Relaxed structures: HfNCl on PtTeSe

In the stack, the two sheets are strained by up to about 3% to share a cell.

The stack (Cl26Hf26N26Pt12Se12Te12), relaxed in r2SCAN+rVV10:
114
Lattice="13.065 0 0 6.5325 11.3146 0 0 0 26.3743" pbc="T T F"
Te 7.623 1.886 6.963
Te 14.153 1.887 6.968
Te 4.352 3.769 6.964
Te 10.89 3.773 6.965
Te 7.619 5.66 6.965
Te 14.151 5.658 6.964
Te 4.354 7.543 6.966
Te 10.891 7.547 6.965
Te 7.622 9.428 6.969
Te 14.157 9.424 6.964
Te 10.886 11.313 6.966
Te 17.421 11.313 6.967
Pt 0.001 0 8.424
Pt 3.265 1.884 8.424
Pt 9.801 1.887 8.42
Pt 6.531 3.771 8.417
Pt 13.065 3.772 8.425
Pt 9.799 5.661 8.416
Pt 16.328 5.656 8.419
Pt 6.531 7.544 8.425
Pt 13.066 7.543 8.425
Pt 9.799 9.429 8.426
Pt 16.333 9.428 8.425
Pt 13.067 11.312 8.415
Se 8.709 3.778 9.748
Se 8.715 0.001 9.756
Se 5.447 1.877 9.751
Se 11.979 1.891 9.763
Se 2.176 3.77 9.764
Se 5.434 5.654 9.756
Se 11.974 5.662 9.764
Se 8.706 7.544 9.763
Se 15.243 7.541 9.767
Se 11.981 9.427 9.764
Se 18.508 9.431 9.767
Se 8.71 11.312 9.767
Cl 11.36 0.742 13.206
Cl 1.817 1.624 13.201
Cl 5.336 2.501 13.221
Cl 8.854 3.355 13.224
Cl 12.373 4.224 13.203
Cl 15.894 5.108 13.203
Cl 6.351 5.977 13.213
Cl 9.863 6.839 13.206
Cl 13.371 7.712 13.199
Cl 16.891 8.585 13.201
Cl 7.346 9.453 13.198
Cl 10.855 10.33 13.205
Cl 14.368 11.195 13.216
Hf 5.837 0.46 14.989
Hf 9.355 1.33 14.99
Hf 12.873 2.201 14.985
Hf 3.325 3.072 14.987
Hf 6.843 3.942 14.991
Hf 10.361 4.812 14.988
Hf 13.878 5.682 14.985
Hf 4.33 6.554 14.986
Hf 7.848 7.423 14.986
Hf 11.365 8.292 14.985
Hf 14.882 9.163 14.986
Hf 18.4 10.034 14.984
Hf 8.852 10.904 14.984
N 0.31 0.17 15.415
N 3.826 1.04 15.416
N 7.344 1.91 15.42
N 10.865 2.78 15.418
N 14.38 3.652 15.415
N 4.832 4.524 15.419
N 8.352 5.393 15.418
N 11.869 6.262 15.416
N 15.384 7.134 15.416
N 5.838 8.005 15.416
N 9.355 8.873 15.415
N 12.871 9.742 15.417
N 16.389 10.613 15.417
N 5.837 0.459 17.121
N 9.356 1.33 17.121
N 12.874 2.201 17.12
N 3.325 3.071 17.121
N 6.842 3.942 17.121
N 10.361 4.812 17.12
N 13.878 5.682 17.12
N 4.329 6.554 17.12
N 7.847 7.423 17.121
N 11.364 8.293 17.119
N 14.882 9.164 17.12
N 18.4 10.035 17.119
N 8.853 10.904 17.12
Hf 0.31 0.17 17.547
Hf 3.827 1.04 17.548
Hf 7.345 1.91 17.549
Hf 10.864 2.781 17.549
Hf 14.38 3.651 17.548
Hf 4.832 4.523 17.549
Hf 8.35 5.393 17.549
Hf 11.868 6.263 17.548
Hf 15.385 7.133 17.548
Hf 5.837 8.004 17.547
Hf 9.355 8.874 17.548
Hf 12.872 9.743 17.548
Hf 16.39 10.613 17.548
Cl 11.365 0.75 19.33
Cl 1.815 1.621 19.333
Cl 5.337 2.492 19.331
Cl 8.854 3.361 19.332
Cl 12.371 4.232 19.332
Cl 15.889 5.101 19.331
Cl 6.34 5.973 19.332
Cl 9.857 6.844 19.332
Cl 13.373 7.712 19.33
Cl 16.892 8.583 19.332
Cl 7.344 9.454 19.331
Cl 10.864 10.324 19.332
Cl 14.38 11.194 19.331
